Relaxed structures: CaAl2S2Se2

One point defect at a time was put into CaAl2S2Se2: S vacancy; Se vacancy; S-on-Se antisite. The perfect cell has 56 atoms. Its lattice was held, and the atoms relaxed.

CaAl2S2Se2 (Cccm), relaxed in HSE06:
{"group": "Cccm", "cell": {"a": 6.095, "b": 10.345, "c": 10.538}, "sites": [["Al", "8l", 0.0076, 0.2642, 0], ["Ca", "4a", 0, 0, 0.25], ["S", "8l", 0.2261, 0.0854, 0], ["Se", "8k", 0.25, 0.25, 0.3286]]}

CaAl2S2Se2 (Cccm), relaxed in r2SCAN+rVV10:
{"group": "Cccm", "cell": {"a": 6.077, "b": 10.236, "c": 10.468}, "sites": [["Al", "8l", 0.0073, 0.2642, 0], ["Ca", "4a", 0, 0, 0.25], ["S", "8l", 0.2272, 0.0833, 0], ["Se", "8k", 0.25, 0.25, 0.3274]]}

A neutral S vacancy in CaAl2S2Se2 (Cccm), 56-atom cell, relaxed in HSE06:
55
Lattice="6.0949 -10.3449 0 -6.0949 -10.3449 0 6.0949 0 -10.5377" pbc="T T T"
Se 4.643 -18.134 -8.759
Se 4.496 -7.785 -8.762
Se 7.653 -12.873 -8.734
Se 1.55 -12.843 -8.729
Ca 3.024 -5.188 -7.985
Ca 3.072 -15.527 -7.921
Ca 6.078 -10.329 -7.935
Ca -0.126 -10.366 -7.748
Se 4.574 -12.948 -7.085
Se 1.509 -7.797 -7.079
Se 7.622 -7.763 -7.082
Se 4.573 -2.619 -7.061
Al 3.084 -18.252 -5.261
S 4.421 -16.412 -5.268
S 1.669 -14.658 -5.268
Al 0.05 -13.104 -5.251
Al 6.145 -13.104 -5.286
Al 2.998 -12.811 -5.28
S 1.375 -11.249 -5.253
S 7.47 -11.249 -5.285
S 4.705 -9.472 -5.303
Al 3.084 -7.907 -5.276
Al -0.05 -7.617 -5.26
Al 6.045 -7.617 -5.278
S 4.421 -6.067 -5.27
S 1.669 -4.314 -5.27
Al 2.998 -2.466 -5.258
S -1.39 -9.472 -5.235
Se 1.509 -18.141 -3.459
Se 4.573 -12.964 -3.477
Se -1.521 -12.948 -3.453
Se 1.527 -7.763 -3.456
Ca 5.969 -10.366 -2.79
Ca 3.024 -15.533 -2.553
Ca -0.017 -10.329 -2.603
Ca 3.072 -5.183 -2.617
Se 1.558 -12.873 -1.803
Se -1.599 -7.785 -1.776
Se 4.643 -7.789 -1.779
Se 1.55 -2.498 -1.808
Al 0.225 -18.031 0
S 1.656 -16.252 0
S -1.66 -14.613 0
Al -0.013 -13.069 0
Al -2.976 -12.76 0
Al 3.138 -12.712 0
S -1.356 -11.21 0
S 4.79 -11.151 0
S 1.378 -9.443 0
Al -3.296 -7.964 0
Al 3.034 -7.915 0
Al 0.006 -7.612 0
S 1.675 -6.069 0
S -1.63 -4.223 0
Al -0.005 -2.673 0

A neutral S vacancy in CaAl2S2Se2 (Cccm), 56-atom cell, relaxed in PBEsol:
55
Lattice="6.0727 -10.1735 0 -6.0727 -10.1735 0 6.0727 0 -10.343" pbc="T T T"
Se 4.475 -7.663 -8.555
Se 4.611 -17.822 -8.549
Se 7.63 -12.662 -8.527
Se 1.549 -12.631 -8.523
Ca 3.053 -15.265 -7.769
Ca 6.059 -10.16 -7.783
Ca 3.014 -5.103 -7.824
Ca -0.113 -10.187 -7.635
Se 4.563 -12.73 -6.998
Se 1.5 -7.665 -6.998
Se 7.59 -7.633 -6.995
Se 4.561 -2.576 -6.979
Al 3.069 -17.962 -5.163
S 4.396 -16.098 -5.168
S 1.673 -14.453 -5.171
Al 0.053 -12.891 -5.158
Al 6.125 -12.891 -5.185
Al 2.994 -12.583 -5.18
S 1.368 -11.015 -5.159
S 7.441 -11.015 -5.184
S 4.692 -9.359 -5.201
Al 3.069 -7.788 -5.18
Al -0.052 -7.483 -5.165
Al 6.021 -7.483 -5.178
S 4.396 -5.925 -5.175
S 1.673 -4.279 -5.172
Al 2.994 -2.409 -5.163
S -1.381 -9.359 -5.142
Se 4.561 -12.749 -3.364
Se 1.5 -17.838 -3.345
Se -1.51 -12.73 -3.345
Se 1.518 -7.633 -3.348
Ca 5.959 -10.187 -2.708
Ca -0.013 -10.16 -2.56
Ca 3.053 -5.092 -2.574
Ca 3.014 -15.276 -2.519
Se 1.557 -12.662 -1.816
Se -1.597 -7.663 -1.788
Se 4.611 -7.648 -1.794
Se 1.549 -2.458 -1.82
Al 0.205 -17.73 0
S 1.649 -15.956 0
S -1.659 -14.424 0
Al -0.006 -12.876 0
Al -2.959 -12.549 0
Al 3.13 -12.496 0
S -1.339 -10.992 0
S 4.79 -10.929 0
S 1.366 -9.327 0
Al -3.288 -7.863 0
Al 3.014 -7.783 0
Al -0.001 -7.477 0
S 1.662 -5.921 0
S -1.631 -4.204 0
Al 0.001 -2.653 0

A neutral S vacancy in CaAl2S2Se2 (Cccm), 56-atom cell, relaxed in r2SCAN:
55
Lattice="6.0963 -10.3264 0 -6.0963 -10.3264 0 6.0963 0 -10.5598" pbc="T T T"
Se 4.639 -18.099 -8.778
Se 7.655 -12.854 -8.756
Se 1.551 -12.816 -8.751
Se 4.497 -7.777 -8.782
Ca 6.081 -10.313 -7.95
Ca 3.028 -5.181 -7.998
Ca 3.071 -15.497 -7.938
Ca -0.123 -10.342 -7.77
Se 4.577 -12.924 -7.096
Se 1.509 -7.778 -7.086
Se 7.623 -7.749 -7.097
Se 4.575 -2.612 -7.074
Al 3.084 -18.216 -5.276
S 4.427 -16.378 -5.278
S 1.666 -14.634 -5.281
Al 0.051 -13.076 -5.264
Al 6.147 -13.076 -5.296
Al 3.001 -12.788 -5.29
S 1.382 -11.223 -5.264
S 7.478 -11.223 -5.296
S 4.701 -9.459 -5.312
Al 3.084 -7.89 -5.284
Al -0.05 -7.605 -5.267
Al 6.047 -7.605 -5.293
S 4.427 -6.051 -5.282
S 1.666 -4.308 -5.279
Al 3.001 -2.462 -5.27
S -1.395 -9.459 -5.248
Se 1.509 -18.104 -3.474
Se -1.519 -12.924 -3.464
Se 4.575 -12.938 -3.486
Se 1.527 -7.749 -3.462
Ca 5.973 -10.342 -2.79
Ca 3.028 -15.507 -2.562
Ca -0.015 -10.313 -2.609
Ca 3.071 -5.171 -2.622
Se 1.559 -12.854 -1.804
Se -1.599 -7.777 -1.778
Se 4.639 -7.772 -1.782
Se 1.551 -2.489 -1.809
Al 0.218 -18.008 0
S 1.653 -16.236 0
S -1.659 -14.593 0
Al -0.013 -13.046 0
Al -2.977 -12.737 0
Al 3.139 -12.695 0
S -1.358 -11.187 0
S 4.786 -11.127 0
S 1.384 -9.431 0
Al -3.297 -7.963 0
Al 3.032 -7.895 0
Al 0.004 -7.602 0
S 1.667 -6.052 0
S -1.624 -4.222 0
Al -0.004 -2.665 0

A neutral S vacancy in CaAl2S2Se2 (Cccm), 56-atom cell, relaxed in r2SCAN+rVV10:
55
Lattice="6.0769 -10.2362 0 -6.0769 -10.2362 0 6.0769 0 -10.4683" pbc="T T T"
Se 4.616 -17.932 -8.686
Se 1.55 -12.7 -8.659
Se 7.634 -12.745 -8.664
Se 4.478 -7.718 -8.691
Ca 3.056 -15.357 -7.867
Ca 6.065 -10.224 -7.877
Ca 3.021 -5.138 -7.92
Ca -0.114 -10.246 -7.723
Se 7.596 -7.679 -7.052
Se 4.566 -12.809 -7.049
Se 1.502 -7.708 -7.04
Se 4.564 -2.59 -7.031
S 4.683 -9.393 -5.262
Al 3.072 -18.061 -5.231
S 4.413 -16.218 -5.23
S 1.661 -14.521 -5.236
Al 0.053 -12.961 -5.221
Al 6.13 -12.961 -5.248
Al 2.996 -12.671 -5.242
S 1.382 -11.105 -5.219
S 7.459 -11.105 -5.249
S -1.394 -9.393 -5.206
Al 3.072 -7.825 -5.237
Al -0.051 -7.537 -5.221
Al 6.025 -7.537 -5.248
S 4.413 -5.982 -5.239
S 1.661 -4.284 -5.232
Al 2.996 -2.435 -5.227
Se 1.502 -17.944 -3.429
Se -1.511 -12.809 -3.42
Se 4.564 -12.827 -3.437
Se 1.519 -7.679 -3.416
Ca 5.963 -10.246 -2.746
Ca -0.012 -10.224 -2.591
Ca 3.056 -5.121 -2.602
Ca 3.021 -15.374 -2.548
Se 1.557 -12.745 -1.804
Se -1.599 -7.718 -1.778
Se 4.616 -7.696 -1.783
Se 1.55 -2.464 -1.809
Al 0.206 -17.851 0
S 1.645 -16.091 0
S -1.652 -14.485 0
Al -0.01 -12.94 0
Al -2.964 -12.625 0
Al 3.132 -12.584 0
S -1.351 -11.076 0
S 4.775 -11.016 0
S 1.381 -9.363 0
Al -3.293 -7.916 0
Al 3.016 -7.821 0
Al -0.002 -7.535 0
S 1.649 -5.978 0
S -1.615 -4.206 0
Al 0 -2.65 0

A neutral Se vacancy in CaAl2S2Se2 (Cccm), 56-atom cell, relaxed in HSE06:
55
Lattice="6.0949 -10.3449 0 -6.0949 -10.3449 0 6.0949 0 -10.5377" pbc="T T T"
Al 6.148 -17.96 -10.494
S 7.467 -9.457 -10.478
Al 2.995 -7.902 -10.494
Al 9.104 -7.909 -10.491
Al 6.133 -7.608 -10.491
S 7.77 -6.06 -10.478
S 7.76 -16.4 -10.439
S 1.382 -9.462 -10.439
Se 4.608 -18.11 -8.674
Se 1.518 -12.938 -8.739
Se 7.625 -12.924 -8.739
Se 4.534 -7.752 -8.674
Ca 3.065 -15.528 -7.876
Ca -0.086 -10.407 -7.911
Ca 6.078 -10.334 -7.876
Ca 3.133 -5.11 -7.911
Se 4.571 -12.931 -7.095
Se 7.619 -7.759 -7.05
Se 4.571 -2.586 -7.071
Al 2.861 -7.886 -5.382
Al 0.187 -7.631 -5.382
Al 3.167 -18.238 -5.289
S 4.55 -16.435 -5.318
S 1.688 -14.633 -5.269
Al 0.058 -13.076 -5.265
Al 6.131 -13.088 -5.287
Al 3.012 -12.774 -5.287
S 1.388 -11.221 -5.302
S 7.454 -11.229 -5.269
S -1.28 -9.443 -5.319
S 4.592 -9.428 -5.318
Al 5.975 -7.624 -5.289
S 4.328 -6.074 -5.319
S 1.659 -4.296 -5.302
Al 2.989 -2.441 -5.265
Se 1.524 -18.104 -3.503
Se -1.524 -12.931 -3.473
Se 4.571 -12.931 -3.474
Se 1.524 -7.759 -3.346
Ca 3.079 -15.526 -2.661
Ca 0.011 -10.303 -2.652
Ca 6.063 -10.336 -2.661
Ca 3.037 -5.214 -2.652
Se 1.52 -12.935 -1.817
Se -1.542 -7.756 -1.762
Se 4.589 -7.761 -1.762
Se 1.527 -2.582 -1.817
S -1.667 -14.635 -0.003
Al -0.047 -13.074 -0.005
Al -3 -12.788 -0.005
Al 3.087 -12.784 -0.015
S -1.38 -11.227 -0.003
S 4.714 -11.23 -0.012
S -1.666 -4.288 -0.012
Al -0.04 -2.733 -0.015

A neutral Se vacancy in CaAl2S2Se2 (Cccm), 56-atom cell, relaxed in PBEsol:
55
Lattice="6.0727 -10.1735 0 -6.0727 -10.1735 0 6.0727 0 -10.343" pbc="T T T"
Al 6.122 -17.649 -10.315
S 7.741 -16.088 -10.257
S 1.368 -9.346 -10.257
S 7.435 -9.343 -10.289
Al 2.987 -7.784 -10.315
Al 9.074 -7.786 -10.301
Al 6.108 -7.474 -10.301
S 7.747 -5.917 -10.289
Se 4.6 -17.799 -8.472
Se 1.514 -12.718 -8.53
Se 7.595 -12.715 -8.53
Se 4.509 -7.634 -8.472
Ca -0.066 -10.216 -7.757
Ca 3.103 -5.044 -7.757
Ca 3.05 -15.266 -7.731
Ca 6.059 -10.167 -7.731
Se 4.555 -12.717 -7.009
Se 7.591 -7.63 -6.962
Se 4.555 -2.543 -6.987
Al 2.858 -7.771 -5.305
Al 0.178 -7.489 -5.305
Al 3.151 -17.941 -5.185
S 4.522 -16.114 -5.214
S 1.69 -14.428 -5.17
Al 0.056 -12.867 -5.17
Al 6.104 -12.885 -5.187
Al 3.005 -12.548 -5.187
S 1.379 -10.987 -5.201
S 7.419 -11.006 -5.17
S -1.276 -9.324 -5.213
S 4.587 -9.32 -5.214
Al 5.958 -7.493 -5.185
S 4.313 -5.936 -5.213
S 1.657 -4.273 -5.201
Al 2.98 -2.393 -5.17
Se 1.518 -17.804 -3.387
Se -1.518 -12.717 -3.364
Se 4.555 -12.717 -3.36
Se 1.518 -7.63 -3.263
Ca 3.065 -15.267 -2.603
Ca 6.045 -10.166 -2.603
Ca 0.016 -10.136 -2.602
Ca 3.02 -5.124 -2.602
Se 1.515 -12.722 -1.828
Se -1.53 -7.629 -1.785
Se 4.567 -7.631 -1.785
Se 1.521 -2.538 -1.828
S -1.67 -14.435 -0.003
Al -0.046 -12.87 -0.004
Al -2.99 -12.564 -0.004
Al 3.075 -12.565 -0.011
S -1.366 -10.999 -0.003
S 4.701 -11.001 -0.009
S -1.664 -4.26 -0.009
Al -0.039 -2.695 -0.011

A neutral Se vacancy in CaAl2S2Se2 (Cccm), 56-atom cell, relaxed in r2SCAN:
55
Lattice="6.0963 -10.3264 0 -6.0963 -10.3264 0 6.0963 0 -10.5598" pbc="T T T"
Al 6.149 -17.931 -10.517
S 7.757 -16.366 -10.463
S 1.388 -9.45 -10.463
S 7.474 -9.444 -10.503
Al 2.995 -7.885 -10.517
Al 9.108 -7.892 -10.513
Al 6.133 -7.598 -10.513
S 7.767 -6.045 -10.503
Se 1.518 -12.916 -8.759
Se 7.626 -12.9 -8.759
Se 4.612 -18.076 -8.695
Se 4.532 -7.74 -8.695
Ca 3.065 -15.5 -7.893
Ca -0.083 -10.387 -7.924
Ca 6.079 -10.316 -7.893
Ca 3.131 -5.102 -7.924
Se 4.572 -12.908 -7.105
Se 7.62 -7.745 -7.063
Se 4.572 -2.582 -7.083
Al 2.865 -7.87 -5.401
Al 0.183 -7.619 -5.401
Al 3.165 -18.204 -5.299
S 4.551 -16.4 -5.329
S 1.683 -14.614 -5.279
Al 0.057 -13.053 -5.276
Al 6.131 -13.059 -5.296
Al 3.013 -12.757 -5.296
S 1.394 -11.2 -5.311
S 7.461 -11.202 -5.279
S -1.289 -9.432 -5.331
S 4.593 -9.416 -5.329
Al 5.98 -7.612 -5.299
S 4.337 -6.058 -5.331
S 1.655 -4.289 -5.311
Al 2.991 -2.436 -5.276
Se 1.524 -18.071 -3.51
Se -1.524 -12.908 -3.482
Se 4.572 -12.908 -3.482
Se 1.524 -7.745 -3.368
Ca 3.079 -15.499 -2.664
Ca 0.01 -10.286 -2.659
Ca 6.065 -10.318 -2.664
Ca 3.038 -5.204 -2.659
Se 1.521 -12.912 -1.817
Se -1.541 -7.742 -1.764
Se 4.589 -7.747 -1.764
Se 1.527 -2.577 -1.817
S -1.663 -14.614 -0.002
Al -0.047 -13.048 -0.004
Al -3.001 -12.768 -0.004
Al 3.087 -12.764 -0.013
S -1.385 -11.203 -0.002
S 4.71 -11.205 -0.01
S -1.662 -4.284 -0.01
Al -0.039 -2.726 -0.013

A neutral Se vacancy in CaAl2S2Se2 (Cccm), 56-atom cell, relaxed in r2SCAN+rVV10:
55
Lattice="6.0769 -10.2362 0 -6.0769 -10.2362 0 6.0769 0 -10.4683" pbc="T T T"
Al 6.128 -17.77 -10.432
S 7.732 -16.207 -10.378
S 1.384 -9.384 -10.378
S 7.453 -9.378 -10.414
Al 2.987 -7.82 -10.432
Al 9.08 -7.824 -10.423
Al 6.112 -7.53 -10.423
S 7.739 -5.976 -10.414
Se 1.515 -12.801 -8.667
Se 7.601 -12.789 -8.667
Se 4.602 -17.912 -8.605
Se 4.513 -7.678 -8.605
Ca 3.053 -15.362 -7.825
Ca -0.066 -10.284 -7.85
Ca 6.063 -10.229 -7.825
Ca 3.105 -5.07 -7.85
Se 4.558 -12.795 -7.058
Se 7.596 -7.677 -7.016
Se 4.558 -2.559 -7.039
Al 2.858 -7.807 -5.365
Al 0.18 -7.547 -5.365
S 4.536 -16.238 -5.28
S 1.391 -11.086 -5.263
S -1.289 -9.364 -5.282
S 4.579 -9.353 -5.28
S 4.327 -5.991 -5.282
S 1.647 -4.268 -5.263
Al 3.153 -18.046 -5.25
S 1.676 -14.504 -5.233
Al 0.055 -12.943 -5.233
Al 6.111 -12.947 -5.249
Al 3.005 -12.644 -5.249
S 7.439 -11.087 -5.233
Al 5.963 -7.544 -5.25
Al 2.983 -2.411 -5.233
Se 1.519 -17.913 -3.46
Se -1.519 -12.795 -3.437
Se 4.558 -12.795 -3.434
Se 1.519 -7.677 -3.336
Ca 3.069 -15.363 -2.636
Ca 0.012 -10.2 -2.635
Ca 6.047 -10.228 -2.636
Ca 3.027 -5.154 -2.635
Se 1.517 -12.8 -1.816
Se -1.534 -7.676 -1.769
Se 4.572 -7.678 -1.769
Se 1.522 -2.554 -1.816
S -1.657 -14.503 -0.003
Al -0.046 -12.937 -0.004
Al -2.992 -12.653 -0.004
Al 3.078 -12.651 -0.011
S -1.382 -11.088 -0.003
S 4.693 -11.09 -0.008
S -1.654 -4.264 -0.008
Al -0.039 -2.704 -0.011

A neutral S-on-Se antisite in CaAl2S2Se2 (Cccm), 56-atom cell, relaxed in HSE06:
56
Lattice="6.0949 -10.3449 0 -6.0949 -10.3449 0 6.0949 0 -10.5377" pbc="T T T"
Al 6.141 -17.956 -10.529
S 7.764 -16.402 -10.516
Al 9.191 -12.788 -10.536
S 1.379 -9.46 -10.516
S 7.473 -9.459 -10.53
Al 3.001 -7.906 -10.529
Al 9.1 -7.906 -10.525
Al 6.137 -7.611 -10.525
S 7.764 -6.058 -10.53
Al 6.047 -2.73 -10.536
Se 4.582 -18.097 -8.719
Se 1.526 -12.924 -8.734
Se 7.617 -12.939 -8.734
Se 4.561 -7.766 -8.719
Ca 3.043 -15.513 -7.904
Ca 0.044 -10.308 -7.881
Ca 6.099 -10.349 -7.904
Ca 3.004 -5.209 -7.881
Se 4.571 -12.931 -7.08
Se 7.619 -7.759 -7.076
Se 4.571 -2.586 -7.085
S 1.524 -7.759 -6.975
Al 3.106 -18.244 -5.278
S 4.448 -16.402 -5.288
S 1.671 -14.634 -5.272
Al 0.044 -13.078 -5.28
Al 6.139 -13.076 -5.274
Al 3.003 -12.786 -5.274
S 1.382 -11.227 -5.273
S 7.471 -11.228 -5.272
S -1.359 -9.453 -5.286
S 4.694 -9.461 -5.288
Al 3.06 -7.908 -5.303
Al -0.012 -7.609 -5.303
Al 6.036 -7.618 -5.278
S 4.406 -6.065 -5.286
S 1.666 -4.29 -5.273
Al 3.003 -2.439 -5.28
Se 1.524 -18.104 -3.475
Se -1.524 -12.931 -3.472
Se 4.571 -12.931 -3.467
Se 1.524 -7.759 -3.469
Ca 3.057 -15.515 -2.632
Ca 0.002 -10.341 -2.64
Ca 6.085 -10.348 -2.632
Ca 3.045 -5.176 -2.64
Se 1.526 -12.932 -1.808
Se -1.526 -7.758 -1.798
Se 4.573 -7.76 -1.798
Se 1.522 -2.585 -1.808
S -1.671 -14.634 -0.005
Al -0.046 -13.079 -0.004
Al -3.001 -12.783 -0.004
S -1.377 -11.228 -0.005
S 4.715 -11.226 -0.001
S -1.667 -4.291 -0.001

A neutral S-on-Se antisite in CaAl2S2Se2 (Cccm), 56-atom cell, relaxed in PBEsol:
56
Lattice="6.0727 -10.1735 0 -6.0727 -10.1735 0 6.0727 0 -10.343" pbc="T T T"
Al 6.117 -17.649 -10.339
S 7.741 -16.088 -10.326
Al 9.156 -12.565 -10.339
S 10.778 -10.998 -10.34
S 1.368 -9.346 -10.326
S 7.439 -9.345 -10.337
Al 2.992 -7.785 -10.339
Al 9.069 -7.785 -10.331
Al 6.113 -7.475 -10.331
S 7.743 -5.916 -10.337
S 4.404 -4.263 -10.34
Al 6.026 -2.695 -10.339
Se 4.567 -17.796 -8.514
Se 1.521 -12.71 -8.524
Se 7.588 -12.724 -8.524
Se 4.542 -7.638 -8.514
Ca 3.034 -15.256 -7.757
Ca 6.075 -10.178 -7.757
Ca 0.045 -10.137 -7.738
Ca 2.991 -5.123 -7.738
Se 4.555 -12.717 -6.993
Se 7.591 -7.63 -6.99
Se 4.555 -2.543 -7
S 1.518 -7.63 -6.897
Al 3.093 -17.952 -5.18
S 4.425 -16.086 -5.189
S 1.671 -14.434 -5.172
Al 0.042 -12.871 -5.182
Al 6.115 -12.87 -5.174
Al 2.994 -12.564 -5.174
S 1.371 -10.999 -5.173
S 7.438 -11 -5.172
S -1.347 -9.337 -5.188
S 4.684 -9.347 -5.189
Al 3.048 -7.789 -5.21
Al -0.011 -7.471 -5.21
Al 6.016 -7.482 -5.18
S 4.384 -5.923 -5.188
S 1.665 -4.261 -5.173
Al 2.994 -2.389 -5.182
Se 1.518 -17.804 -3.364
Se -1.518 -12.717 -3.361
Se 4.555 -12.717 -3.354
Se 1.518 -7.63 -3.364
Ca 3.044 -15.258 -2.583
Ca 0.003 -10.17 -2.591
Ca 6.065 -10.175 -2.583
Ca 3.034 -5.091 -2.591
Se 1.521 -12.717 -1.818
Se -1.519 -7.629 -1.813
Se 4.555 -7.631 -1.813
Se 1.515 -2.544 -1.818
S -1.671 -14.434 -0.004
Al -0.045 -12.872 -0.003
Al -2.992 -12.562 -0.003
S -1.366 -10.999 -0.004

A neutral S-on-Se antisite in CaAl2S2Se2 (Cccm), 56-atom cell, relaxed in r2SCAN:
56
Lattice="6.0963 -10.3264 0 -6.0963 -10.3264 0 6.0963 0 -10.5598" pbc="T T T"
Al 6.142 -17.927 -10.551
Al 9.192 -12.767 -10.558
S 7.479 -9.447 -10.552
Al 3.002 -7.889 -10.551
S 7.761 -6.043 -10.552
Al 6.049 -2.723 -10.558
S 7.76 -16.368 -10.538
S 1.384 -9.448 -10.538
Al 9.103 -7.889 -10.546
Al 6.137 -7.6 -10.546
Se 1.526 -12.902 -8.755
Se 7.618 -12.914 -8.755
Se 4.584 -18.064 -8.739
Se 4.56 -7.752 -8.739
Ca 3.044 -15.485 -7.92
Ca 0.044 -10.291 -7.898
Ca 6.1 -10.331 -7.92
Ca 3.004 -5.198 -7.898
Se 4.572 -12.908 -7.092
Se 7.62 -7.745 -7.088
Se 4.572 -2.582 -7.097
S 1.524 -7.745 -6.991
Al 3.106 -18.21 -5.289
S 4.453 -16.368 -5.299
S 1.666 -14.613 -5.282
Al 0.044 -13.052 -5.291
Al 6.14 -13.05 -5.285
Al 3.005 -12.766 -5.285
S 1.387 -11.203 -5.285
S 7.478 -11.203 -5.282
S -1.364 -9.44 -5.298
S 4.691 -9.448 -5.299
Al 3.06 -7.892 -5.316
Al -0.012 -7.598 -5.316
Al 6.039 -7.606 -5.289
S 4.412 -6.049 -5.298
S 1.661 -4.287 -5.285
Al 3.005 -2.437 -5.291
Se 1.524 -18.071 -3.484
Se -1.524 -12.908 -3.481
Se 4.572 -12.908 -3.476
Se 1.524 -7.745 -3.48
Ca 3.057 -15.487 -2.638
Ca 0.002 -10.322 -2.646
Ca 6.087 -10.329 -2.638
Ca 3.046 -5.167 -2.646
Se 1.526 -12.908 -1.809
Se -1.526 -7.744 -1.799
Se 4.574 -7.746 -1.799
Se 1.522 -2.581 -1.809
S -1.666 -14.613 -0.005
Al -0.046 -13.052 -0.004
Al -3.002 -12.764 -0.004
S -1.382 -11.203 -0.005
S 4.711 -11.202 -0.001
S -1.663 -4.288 -0.001

A neutral S-on-Se antisite in CaAl2S2Se2 (Cccm), 56-atom cell, relaxed in r2SCAN+rVV10:
56
Lattice="6.0769 -10.2362 0 -6.0769 -10.2362 0 6.0769 0 -10.4683" pbc="T T T"
Al 6.122 -17.768 -10.461
Al 9.162 -12.652 -10.466
S 10.772 -11.087 -10.467
S 7.458 -9.381 -10.461
Al 2.994 -7.823 -10.461
Al 9.075 -7.823 -10.455
Al 6.117 -7.531 -10.455
S 7.735 -5.973 -10.461
S 4.42 -4.267 -10.467
Al 6.03 -2.702 -10.466
S 7.733 -16.208 -10.449
S 1.382 -9.382 -10.449
Se 1.522 -12.789 -8.662
Se 7.594 -12.801 -8.662
Se 4.57 -17.906 -8.648
Se 4.545 -7.684 -8.648
Ca 3.035 -15.35 -7.851
Ca 6.08 -10.24 -7.851
Ca 0.044 -10.202 -7.832
Ca 2.994 -5.152 -7.832
Se 4.558 -2.559 -7.051
Se 4.558 -12.795 -7.046
Se 7.596 -7.677 -7.041
S 1.519 -7.677 -6.95
S 4.44 -16.208 -5.252
S -1.361 -9.374 -5.251
S 4.675 -9.382 -5.252
Al 3.05 -7.826 -5.272
Al -0.011 -7.528 -5.272
S 4.4 -5.98 -5.251
Al 3.095 -18.053 -5.242
S 1.659 -14.502 -5.236
Al 0.043 -12.941 -5.245
Al 6.12 -12.939 -5.238
Al 2.996 -12.652 -5.238
S 1.385 -11.089 -5.238
S 7.456 -11.088 -5.236
Al 6.02 -7.537 -5.242
S 1.653 -4.266 -5.238
Al 2.996 -2.413 -5.245
Se 1.519 -17.913 -3.437
Se -1.519 -12.795 -3.435
Se 4.558 -12.795 -3.429
Se 1.519 -7.677 -3.437
Ca 3.047 -15.352 -2.615
Ca 0.002 -10.232 -2.623
Ca 6.069 -10.238 -2.615
Ca 3.036 -5.122 -2.623
Se 1.522 -12.795 -1.808
Se -1.521 -7.676 -1.8
Se 4.559 -7.678 -1.8
Se 1.517 -2.559 -1.808
S -1.659 -14.502 -0.005
Al -0.045 -12.941 -0.004
Al -2.994 -12.65 -0.004
S -1.38 -11.089 -0.005
